Relaxed surfaces of AsCsNa2 (Pmmn)

Miller indices refer to the conventional cell with roughly a = 5.1 Å, b = 7.6 Å, c = 6.8 Å. A slab's termination, or an adsorbate's site, needn't be the most stable one. Unless it was free, the lattice is the bulk crystal's, which may come from another functional.

A (012) slab (8 As, 8 Cs and 16 Na atoms), relaxed in r2SCAN+rVV10 with the first 16 atoms held:
32
Lattice="5.0646 0 0 0 15.9872 0 0 0 27.8473" pbc="T T F"
Na 0 11.14 11.462
Na 2.532 7.277 11.719
As 0 5.652 11.873
Cs 0 1.71 11.978
Cs 2.532 14.022 12.598
As 2.532 10.08 12.703
Na 0 8.455 12.857
Na 2.532 4.592 13.114
Na 0 4.847 14.733
Na 2.532 0.984 14.99
As 0 15.346 15.144
Cs 0 11.404 15.249
Cs 2.532 7.73 15.869
As 2.532 3.788 15.975
Na 0 2.162 16.129
Na 2.532 14.286 16.386
Na 0 1.004 7.96
Na 2.532 13.674 7.971
Cs 0 8.685 8.561
As 0 12.128 8.796
As 2.532 0.525 9.392
Cs 2.532 4.198 9.405
Na 0 14.757 9.737
Na 2.532 11.307 9.892
Na 0 14.119 17.955
Na 2.532 10.67 18.11
Cs 0 5.241 18.442
As 0 8.914 18.455
As 2.532 13.299 19.052
Cs 2.532 0.755 19.286
Na 2.532 8.435 19.887
Na 0 11.752 19.877
